Relaxed structures: amorphous ErScO3 on 4H-SiC

The learned potential PET-MAD made the insulator by melting and quenching. DFT then relaxed each cell, the stacks only partly.

A periodic stack with two interfaces, and hydrogen caps where the channel is cut (C120Er19H24O69Sc19Si120), relaxed in r2SCAN:
371
Lattice="9.2284 5.328 0 -9.2284 5.328 0 0 0 44.3448" pbc="T T T"
Si -9.216 5.331 0.007
Si -1.547 7.999 0.045
Si 1.554 8.022 0.009
Si -6.155 5.329 0.055
C -3.089 1.81 0.535
C -0.027 1.8 0.562
C 3.051 1.795 0.611
C -4.622 4.442 0.627
C -1.54 4.483 0.603
C 1.546 4.461 0.585
C 4.625 4.455 0.555
C 7.68 4.466 0.597
C -3.099 7.128 0.617
C 0.007 7.123 0.607
C 3.071 7.112 0.607
C -7.696 4.456 0.656
Si -3.079 1.782 2.473
Si -0.006 1.781 2.49
Si 3.072 1.781 2.511
Si -7.692 4.441 2.53
Si -4.613 4.434 2.51
Si -1.538 4.445 2.497
Si 1.54 4.443 2.496
Si 4.619 4.442 2.485
Si 7.685 4.447 2.505
Si -3.082 7.107 2.511
Si 0.003 7.103 2.51
Si 3.076 7.104 2.502
C -1.538 0.888 3.142
C 1.538 0.888 3.142
C -6.152 3.552 3.142
C -3.076 3.552 3.142
C 0 3.552 3.142
C 3.076 3.552 3.142
C 6.152 3.552 3.142
C -4.614 6.216 3.142
C -1.538 6.216 3.142
C 1.538 6.216 3.142
C 4.614 6.216 3.142
C 0 8.88 3.142
Si -1.538 0.888 5.036
Si 1.538 0.888 5.036
Si -6.152 3.552 5.036
Si -3.076 3.552 5.036
Si 0 3.552 5.036
Si 3.076 3.552 5.036
Si 6.152 3.552 5.036
Si -4.614 6.216 5.036
Si -1.538 6.216 5.036
Si 1.538 6.216 5.036
Si 4.614 6.216 5.036
Si 0 8.88 5.036
C -3.076 1.776 5.666
C 0 1.776 5.666
C 3.076 1.776 5.666
C -7.69 4.44 5.666
C -4.614 4.44 5.666
C -1.538 4.44 5.666
C 1.538 4.44 5.666
C 4.614 4.44 5.666
C 7.69 4.44 5.666
C -3.076 7.104 5.666
C 0 7.104 5.666
C 3.076 7.104 5.666
Si -3.076 1.776 7.554
Si 0 1.776 7.554
Si 3.076 1.776 7.554
Si -7.69 4.44 7.554
Si -4.614 4.44 7.554
Si -1.538 4.44 7.554
Si 1.538 4.44 7.554
Si 4.614 4.44 7.554
Si 7.69 4.44 7.554
Si -3.076 7.104 7.554
Si 0 7.104 7.554
Si 3.076 7.104 7.554
C 0 0 8.178
C -4.614 2.664 8.178
C -1.538 2.664 8.178
C 1.538 2.664 8.178
C 4.614 2.664 8.178
C -6.152 5.328 8.178
C -3.076 5.328 8.178
C 0 5.328 8.178
C 3.076 5.328 8.178
C 6.152 5.328 8.178
C -1.538 7.992 8.178
C 1.538 7.992 8.178
Si 0 0 10.071
Si -4.614 2.664 10.071
Si -1.538 2.664 10.071
Si 1.538 2.664 10.071
Si 4.614 2.664 10.071
Si -6.152 5.328 10.071
Si -3.076 5.328 10.071
Si 0 5.328 10.071
Si 3.076 5.328 10.071
Si 6.152 5.328 10.071
Si -1.538 7.992 10.071
Si 1.538 7.992 10.071
C -3.076 1.776 10.702
C 0 1.776 10.702
C 3.076 1.776 10.702
C -7.69 4.44 10.702
C -4.614 4.44 10.702
C -1.538 4.44 10.702
C 1.538 4.44 10.702
C 4.614 4.44 10.702
C 7.69 4.44 10.702
C -3.076 7.104 10.702
C 0 7.104 10.702
C 3.076 7.104 10.702
H -3.076 1.776 11.772
H 0 1.776 11.772
H 3.076 1.776 11.772
H -7.69 4.44 11.772
H -4.614 4.44 11.772
H -1.538 4.44 11.772
H 1.538 4.44 11.772
H 4.614 4.44 11.772
H 7.69 4.44 11.772
H -3.076 7.104 11.772
H 0 7.104 11.772
H 3.076 7.104 11.772
H -3.076 1.776 15.632
H 0 1.776 15.632
H 3.076 1.776 15.632
H -7.69 4.44 15.632
H -4.614 4.44 15.632
H -1.538 4.44 15.632
H 1.538 4.44 15.632
H 4.614 4.44 15.632
H 7.69 4.44 15.632
H -3.076 7.104 15.632
H 0 7.104 15.632
H 3.076 7.104 15.632
C -3.076 1.776 16.702
C 0 1.776 16.702
C 3.076 1.776 16.702
C -7.69 4.44 16.702
C -4.614 4.44 16.702
C -1.538 4.44 16.702
C 1.538 4.44 16.702
C 4.614 4.44 16.702
C 7.69 4.44 16.702
C -3.076 7.104 16.702
C 0 7.104 16.702
C 3.076 7.104 16.702
Si 0 0 17.333
Si -4.614 2.664 17.333
Si -1.538 2.664 17.333
Si 1.538 2.664 17.333
Si 4.614 2.664 17.333
Si -6.152 5.328 17.333
Si -3.076 5.328 17.333
Si 0 5.328 17.333
Si 3.076 5.328 17.333
Si 6.152 5.328 17.333
Si -1.538 7.992 17.333
Si 1.538 7.992 17.333
C 0 0 19.227
C -4.614 2.664 19.227
C -1.538 2.664 19.227
C 1.538 2.664 19.227
C 4.614 2.664 19.227
C -6.152 5.328 19.227
C -3.076 5.328 19.227
C 0 5.328 19.227
C 3.076 5.328 19.227
C 6.152 5.328 19.227
C -1.538 7.992 19.227
C 1.538 7.992 19.227
Si -3.076 1.776 19.85
Si 0 1.776 19.85
Si 3.076 1.776 19.85
Si -7.69 4.44 19.85
Si -4.614 4.44 19.85
Si -1.538 4.44 19.85
Si 1.538 4.44 19.85
Si 4.614 4.44 19.85
Si 7.69 4.44 19.85
Si -3.076 7.104 19.85
Si 0 7.104 19.85
Si 3.076 7.104 19.85
C -3.076 1.776 21.738
C 0 1.776 21.738
C 3.076 1.776 21.738
C -7.69 4.44 21.738
C -4.614 4.44 21.738
C -1.538 4.44 21.738
C 1.538 4.44 21.738
C 4.614 4.44 21.738
C 7.69 4.44 21.738
C -3.076 7.104 21.738
C 0 7.104 21.738
C 3.076 7.104 21.738
Si -1.538 0.888 22.368
Si 1.538 0.888 22.368
Si -6.152 3.552 22.368
Si -3.076 3.552 22.368
Si 0 3.552 22.368
Si 3.076 3.552 22.368
Si 6.152 3.552 22.368
Si -4.614 6.216 22.368
Si -1.538 6.216 22.368
Si 1.538 6.216 22.368
Si 4.614 6.216 22.368
Si 0 8.88 22.368
C -1.538 0.888 24.262
C 1.538 0.888 24.262
C -6.152 3.552 24.262
C -3.076 3.552 24.262
C 0 3.552 24.262
C 3.076 3.552 24.262
C 6.152 3.552 24.262
C -4.614 6.216 24.262
C -1.538 6.216 24.262
C 1.538 6.216 24.262
C 4.614 6.216 24.262
C 0 8.88 24.262
Si 0.005 1.776 24.906
Si -4.614 4.436 24.902
Si -1.542 4.441 24.905
Si 1.543 4.444 24.911
Si 4.619 4.434 24.906
Si -6.15 7.097 24.928
Si -3.072 7.101 24.925
Si -0.008 7.097 24.899
Si 3.074 7.097 24.898
Si 6.149 7.101 24.874
Si -1.527 9.753 24.901
Si 1.535 9.764 24.895
C 6.147 7.086 26.739
C 0.014 1.777 26.817
C -4.618 4.412 26.799
C -1.55 4.427 26.814
C 1.561 4.448 26.821
C 4.647 4.418 26.808
C -0.024 7.064 26.786
C 3.066 7.082 26.794
C -1.5 9.724 26.793
C 1.525 9.74 26.78
C -6.144 7.072 26.868
C -3.069 7.08 26.855
Si -1.566 2.637 27.374
Si -6.177 5.249 27.45
Si -0.005 5.304 27.435
Si 6.22 5.321 27.374
Si 4.611 7.95 27.386
Si 1.496 7.954 27.39
Si 0.012 10.645 27.425
Si 1.561 2.685 27.46
Si -3.1 5.292 27.463
Si 3.133 5.317 27.451
Si -4.595 7.979 27.48
Si -1.52 7.956 27.504
O -1.655 2.602 29.011
O 6.407 5.367 28.973
O 1.371 7.929 29.011
O 4.591 7.894 29.033
O 0.031 0.056 29.084
O 1.554 2.833 29.11
O -6.197 5.059 29.093
O -3.171 5.269 29.146
O -0.04 5.286 29.102
O 3.276 5.29 29.111
O -1.462 7.894 29.191
O -4.557 7.993 29.153
Er -0.021 2.006 30.294
Sc -3.16 2.868 30.435
Er 5.168 4.536 30.366
Er -4.954 6.197 30.404
Er 2.865 8.312 30.386
Er 1.622 4.907 30.469
Sc -0.519 9.326 30.491
Er -1.621 5.963 30.555
O -1.58 3.691 31.389
O -4.651 4.029 31.375
O 5.824 6.518 31.61
O 1.042 8.634 31.727
O -2.223 9.244 31.707
O -0.181 0.413 31.772
O 1.081 3.27 31.81
O 2.767 6.489 31.779
O 0.04 5.797 31.911
O 4.002 3.794 32.111
O -6.343 6.138 32.141
O -3.424 6.449 32.061
Sc 2.631 2.588 32.94
Sc 7.39 5.795 32.985
Sc -0.514 3.901 33.139
Sc 4.404 6.296 33.149
Sc 1.222 6.829 33.149
Sc -4.275 4.794 33.191
Er -7.866 4.854 33.17
Er -3.4 8.37 33.403
O -4.416 2.803 34.013
O 5.795 5.132 34
O -1.49 2.166 34.109
O -2.367 4.67 34.105
O 1.137 2.756 34.417
O 1.251 8.368 34.471
O -0.346 10.408 34.523
O 0.28 5.363 34.581
O 2.889 6.212 34.578
O 3.86 2.73 34.721
O -5.822 5.004 34.653
O -1.721 7.812 34.79
Sc -2.827 3.086 35.334
Er 2.077 4.426 35.436
Sc -1.541 5.991 35.45
Er 3.159 8.291 35.579
Er -0.028 1.458 35.759
Sc -0.227 8.774 35.883
Sc -5.387 6.592 36.126
O -3.444 5.644 36.381
O -4.238 2.634 36.833
O -1.256 2.988 36.779
O -7.334 6.362 36.883
O 1.583 8.494 37.217
O 8.46 4.943 37.33
O -0.825 6.815 37.294
O 1.774 4.522 37.561
O -4.723 7.711 37.796
Er -2.8 6.557 38.25
Er -0.127 3.554 38.538
Er -7.967 5.125 38.582
Sc -3.597 3.05 38.67
Er 1.215 6.791 38.686
Sc 3.496 3.921 38.77
Sc 7.076 5.23 38.81
O -2.29 4.49 39.15
O 0.004 1.592 39.452
O 5.313 4.475 39.612
O 6.481 6.883 39.779
O 2.834 5.768 39.888
O -5.053 2.951 39.951
O 0.222 5.152 39.984
O 1.21 8.511 40.044
O 2.553 3.136 40.248
O -6.525 5.511 40.198
O -2.33 7.054 40.285
O -1.305 9.842 40.409
Er 4.574 6.408 41.079
Er -1.06 1.254 41.337
Sc -6.228 3.817 41.313
Er -1.693 5.224 41.255
Sc 1.696 4.673 41.37
Er -3.135 8.68 41.363
Sc -6.332 6.972 41.57
Sc -0.007 8.765 41.618
O 4.496 2.598 42.639
O 1.512 2.724 42.637
O -1.551 2.873 42.607
O 3.143 5.377 42.631
O 6.188 5.387 42.555
O 4.413 8.008 42.621
O -3.154 5.394 42.717
O 0.077 5.356 42.651
O -1.518 8.017 42.73
O 1.579 8.16 42.701
O 0.035 10.569 42.678
O -6.186 5.321 42.764
Si -4.653 2.692 44.262
Si -1.562 2.746 44.259
Si 1.512 2.691 44.308
Si 4.584 2.66 44.314
Si -3.107 5.351 44.321
Si 0.008 5.353 44.304
Si 3.088 5.353 44.291
Si 6.156 5.366 44.251

A periodic stack with two interfaces, and hydrogen caps where the channel is cut (C120Er19H24O69Sc19Si120), relaxed in r2SCAN:
371
Lattice="9.2284 5.328 0 -9.2284 5.328 0 0 0 44.4281" pbc="T T T"
Si -1.495 2.676 0.003
Si -1.518 8.021 0
Si 1.569 7.962 0.024
C -3.037 1.791 0.626
C 0.036 1.784 0.61
C -4.605 4.429 0.571
C -1.528 4.439 0.627
C 1.556 4.426 0.594
C 4.641 4.443 0.594
C 7.7 4.46 0.6
C -6.116 7.086 0.582
C -3.044 7.109 0.602
C 0.009 7.091 0.587
C 3.11 7.088 0.601
C 1.54 9.755 0.592
Si -3.069 1.78 2.513
Si 0.008 1.777 2.506
Si -7.688 4.439 2.497
Si -4.614 4.437 2.485
Si -1.538 4.438 2.509
Si 1.54 4.435 2.497
Si 4.619 4.44 2.498
Si 7.69 4.443 2.505
Si -6.146 7.099 2.492
Si -3.07 7.105 2.503
Si -0.002 7.099 2.505
Si 3.084 7.101 2.502
C -1.538 0.888 3.142
C 1.538 0.888 3.142
C -6.152 3.552 3.142
C -3.076 3.552 3.142
C 0 3.552 3.142
C 3.076 3.552 3.142
C 6.152 3.552 3.142
C -4.614 6.216 3.142
C -1.538 6.216 3.142
C 1.538 6.216 3.142
C 4.614 6.216 3.142
C 0 8.88 3.142
Si -1.538 0.888 5.036
Si 1.538 0.888 5.036
Si -6.152 3.552 5.036
Si -3.076 3.552 5.036
Si 0 3.552 5.036
Si 3.076 3.552 5.036
Si 6.152 3.552 5.036
Si -4.614 6.216 5.036
Si -1.538 6.216 5.036
Si 1.538 6.216 5.036
Si 4.614 6.216 5.036
Si 0 8.88 5.036
C -3.076 1.776 5.666
C 0 1.776 5.666
C 3.076 1.776 5.666
C -7.69 4.44 5.666
C -4.614 4.44 5.666
C -1.538 4.44 5.666
C 1.538 4.44 5.666
C 4.614 4.44 5.666
C 7.69 4.44 5.666
C -3.076 7.104 5.666
C 0 7.104 5.666
C 3.076 7.104 5.666
Si -3.076 1.776 7.554
Si 0 1.776 7.554
Si 3.076 1.776 7.554
Si -7.69 4.44 7.554
Si -4.614 4.44 7.554
Si -1.538 4.44 7.554
Si 1.538 4.44 7.554
Si 4.614 4.44 7.554
Si 7.69 4.44 7.554
Si -3.076 7.104 7.554
Si 0 7.104 7.554
Si 3.076 7.104 7.554
C 0 0 8.178
C -4.614 2.664 8.178
C -1.538 2.664 8.178
C 1.538 2.664 8.178
C 4.614 2.664 8.178
C -6.152 5.328 8.178
C -3.076 5.328 8.178
C 0 5.328 8.178
C 3.076 5.328 8.178
C 6.152 5.328 8.178
C -1.538 7.992 8.178
C 1.538 7.992 8.178
Si 0 0 10.071
Si -4.614 2.664 10.071
Si -1.538 2.664 10.071
Si 1.538 2.664 10.071
Si 4.614 2.664 10.071
Si -6.152 5.328 10.071
Si -3.076 5.328 10.071
Si 0 5.328 10.071
Si 3.076 5.328 10.071
Si 6.152 5.328 10.071
Si -1.538 7.992 10.071
Si 1.538 7.992 10.071
C -3.076 1.776 10.702
C 0 1.776 10.702
C 3.076 1.776 10.702
C -7.69 4.44 10.702
C -4.614 4.44 10.702
C -1.538 4.44 10.702
C 1.538 4.44 10.702
C 4.614 4.44 10.702
C 7.69 4.44 10.702
C -3.076 7.104 10.702
C 0 7.104 10.702
C 3.076 7.104 10.702
H -3.076 1.776 11.772
H 0 1.776 11.772
H 3.076 1.776 11.772
H -7.69 4.44 11.772
H -4.614 4.44 11.772
H -1.538 4.44 11.772
H 1.538 4.44 11.772
H 4.614 4.44 11.772
H 7.69 4.44 11.772
H -3.076 7.104 11.772
H 0 7.104 11.772
H 3.076 7.104 11.772
H -3.076 1.776 15.632
H 0 1.776 15.632
H 3.076 1.776 15.632
H -7.69 4.44 15.632
H -4.614 4.44 15.632
H -1.538 4.44 15.632
H 1.538 4.44 15.632
H 4.614 4.44 15.632
H 7.69 4.44 15.632
H -3.076 7.104 15.632
H 0 7.104 15.632
H 3.076 7.104 15.632
C -3.076 1.776 16.702
C 0 1.776 16.702
C 3.076 1.776 16.702
C -7.69 4.44 16.702
C -4.614 4.44 16.702
C -1.538 4.44 16.702
C 1.538 4.44 16.702
C 4.614 4.44 16.702
C 7.69 4.44 16.702
C -3.076 7.104 16.702
C 0 7.104 16.702
C 3.076 7.104 16.702
Si 0 0 17.333
Si -4.614 2.664 17.333
Si -1.538 2.664 17.333
Si 1.538 2.664 17.333
Si 4.614 2.664 17.333
Si -6.152 5.328 17.333
Si -3.076 5.328 17.333
Si 0 5.328 17.333
Si 3.076 5.328 17.333
Si 6.152 5.328 17.333
Si -1.538 7.992 17.333
Si 1.538 7.992 17.333
C 0 0 19.227
C -4.614 2.664 19.227
C -1.538 2.664 19.227
C 1.538 2.664 19.227
C 4.614 2.664 19.227
C -6.152 5.328 19.227
C -3.076 5.328 19.227
C 0 5.328 19.227
C 3.076 5.328 19.227
C 6.152 5.328 19.227
C -1.538 7.992 19.227
C 1.538 7.992 19.227
Si -3.076 1.776 19.85
Si 0 1.776 19.85
Si 3.076 1.776 19.85
Si -7.69 4.44 19.85
Si -4.614 4.44 19.85
Si -1.538 4.44 19.85
Si 1.538 4.44 19.85
Si 4.614 4.44 19.85
Si 7.69 4.44 19.85
Si -3.076 7.104 19.85
Si 0 7.104 19.85
Si 3.076 7.104 19.85
C -3.076 1.776 21.738
C 0 1.776 21.738
C 3.076 1.776 21.738
C -7.69 4.44 21.738
C -4.614 4.44 21.738
C -1.538 4.44 21.738
C 1.538 4.44 21.738
C 4.614 4.44 21.738
C 7.69 4.44 21.738
C -3.076 7.104 21.738
C 0 7.104 21.738
C 3.076 7.104 21.738
Si -1.538 0.888 22.369
Si 1.538 0.888 22.369
Si -6.152 3.552 22.369
Si -3.076 3.552 22.369
Si 0 3.552 22.369
Si 3.076 3.552 22.369
Si 6.152 3.552 22.369
Si -4.614 6.216 22.369
Si -1.538 6.216 22.369
Si 1.538 6.216 22.369
Si 4.614 6.216 22.369
Si 0 8.88 22.369
C -1.538 0.888 24.262
C 1.538 0.888 24.262
C -6.152 3.552 24.262
C -3.076 3.552 24.262
C 0 3.552 24.262
C 3.076 3.552 24.262
C 6.152 3.552 24.262
C -4.614 6.216 24.262
C -1.538 6.216 24.262
C 1.538 6.216 24.262
C 4.614 6.216 24.262
C 0 8.88 24.262
Si -0.003 1.781 24.902
Si 3.069 1.779 24.93
Si -4.62 4.436 24.908
Si -1.543 4.438 24.892
Si 1.529 4.437 24.892
Si 4.614 4.436 24.908
Si 7.685 4.441 24.91
Si -3.078 7.107 24.908
Si -0.007 7.107 24.896
Si 3.074 7.103 24.893
Si 6.15 7.101 24.902
Si 1.536 9.764 24.898
C -0.026 1.794 26.804
C -4.641 4.431 26.825
C -1.571 4.439 26.787
C 1.491 4.444 26.782
C 4.595 4.435 26.808
C 7.668 4.456 26.832
C -3.094 7.116 26.811
C -0.033 7.117 26.788
C 3.057 7.094 26.779
C 6.134 7.101 26.802
C 1.516 9.756 26.785
C 3.043 1.784 26.865
Si -0.002 0.018 27.4
Si -1.571 2.671 27.428
Si -6.196 5.31 27.444
Si -3.101 5.336 27.401
Si -0.048 5.348 27.39
Si 3.033 5.312 27.371
Si -1.557 8.01 27.44
Si 1.52 7.965 27.429
Si 4.585 7.962 27.426
Si 1.489 2.693 27.48
Si 4.599 2.672 27.498
Si 6.115 5.335 27.459
O 0.073 0.088 29.045
O 2.946 5.26 29.008
O -0.139 5.401 29.042
O 1.526 7.924 29.049
O -1.614 2.698 29.1
O 1.335 2.814 29.138
O -6.255 5.237 29.101
O -3.093 5.342 29.071
O 6.04 5.34 29.123
O 4.623 7.846 29.082
O -4.576 7.963 29.134
O -1.582 8.036 29.122
Sc 1.341 4.67 30.315
Sc 4.235 6.126 30.32
Sc -1.586 6.324 30.305
Er 1.36 9.513 30.349
Er -0.195 1.798 30.483
Er -3.199 3.485 30.462
Er -5.046 6.403 30.493
Sc 6.903 4.129 30.576
O 8.552 5.096 31.445
O -3.304 5.429 31.518
O 2.658 5.599 31.499
O -0.238 5.474 31.616
O 5.38 4.993 31.709
O 4.605 7.736 31.809
O -1.934 7.802 31.825
O -1.788 2.573 31.949
O 1.095 3.072 31.89
O -6.524 5.268 31.855
O 1.194 8.381 32.338
O -5.074 7.54 32.409
Er 3.354 4.214 32.937
Er -5.981 3.493 33.133
Sc -3.153 6.734 33.118
Er -0.522 3.876 33.203
Er 6.012 6.533 33.167
Sc 0.266 6.765 33.15
Sc -0.216 9.795 33.34
Sc -6.436 6.498 33.621
O -1.486 5.821 34.049
O 1.281 5.229 34.052
O -5.045 5.218 34.279
O 7.72 5.743 34.281
O -7.909 5.214 34.405
O 4.569 5.196 34.502
O -0.257 8.231 34.661
O -3.918 2.604 34.78
O 2.821 2.952 34.776
O -3.39 7.713 34.855
O 2.655 8.008 35.175
O -0.343 3.06 35.378
Sc 4.034 6.666 35.822
Sc 4.544 3.472 35.87
Er 1.32 4.336 35.925
Sc -1.157 1.33 35.969
Sc -4.573 4.207 35.976
Er -1.605 7.023 35.963
Sc 1.216 9.223 35.993
O 3.316 4.999 36.981
O -3.188 5.231 37.056
O -6.429 4.711 37.174
O 6.52 6.067 37.195
O 0.143 0.43 37.309
O -0.11 5.572 37.288
O -0.117 8.312 37.36
O -3.017 8.356 37.395
O 3.304 2.364 37.468
O 4.364 7.919 37.467
Sc -7.248 6.377 38.165
Er 7.633 4.445 38.271
Er -4.075 6.771 38.484
Er -1.595 4.47 38.607
Sc 5.128 6.463 38.763
Sc 0.34 7.063 38.884
Sc -5.768 3.704 38.984
Sc 3.113 3.897 38.956
O -5.91 5.654 39.568
O 3.504 5.656 39.713
O -2.706 5.816 39.744
O 1.718 2.64 39.778
O 1.829 8.184 39.879
O 4.577 2.952 40.018
O -0.055 5.393 40.025
O 6.502 5.5 39.989
O -4.412 2.609 40.119
O -1.503 2.909 40.101
O -1.041 8.31 40.059
Er 0.205 3.492 41.347
Er 6.07 3.855 41.413
Sc -2.79 2.002 41.468
Er -1.574 6.217 41.531
Er -6.009 7.001 41.489
Er 3.173 6.955 41.501
Er 0.42 9.101 41.567
O 1.644 2.609 42.731
O -6.24 5.291 42.708
O 3.101 5.285 42.746
O 6.19 5.492 42.747
O 4.753 7.833 42.746
O -4.504 8.01 42.747
O -1.47 8.122 42.709
O -0.027 0.043 42.752
O -1.42 2.69 42.772
O -0.052 5.221 42.753
O -3.005 5.378 42.768
O 1.577 7.874 42.778
Si -6.15 5.295 44.342
Si 0.011 0.027 44.391
Si -4.567 2.648 44.393
Si 1.583 2.648 44.395
Si -3.062 5.321 44.384
Si 0.009 5.294 44.408
Si 3.095 5.301 44.37
Si 6.169 5.37 44.412
Si -4.574 7.992 44.412
